Relaxed crystal structures

Sr2BiVO6 (Cmc21), relaxed in HSE06:
{"group": "Cmc2_1", "cell": {"a": 9.431, "b": 12.485, "c": 5.687}, "sites": [["Sr", "8b", 0.1987, 0.1109, 0], ["Bi", "4a", 0, 0.4186, 0.018], ["V", "4a", 0, 0.1846, 0.4482], ["O", "4a", 0, 0.0605, 0.3234], ["O", "4a", 0, 0.1819, 0.7474], ["O", "8b", 0.142, 0.4956, 0.757], ["O", "8b", 0.1465, 0.2458, 0.3376]]}
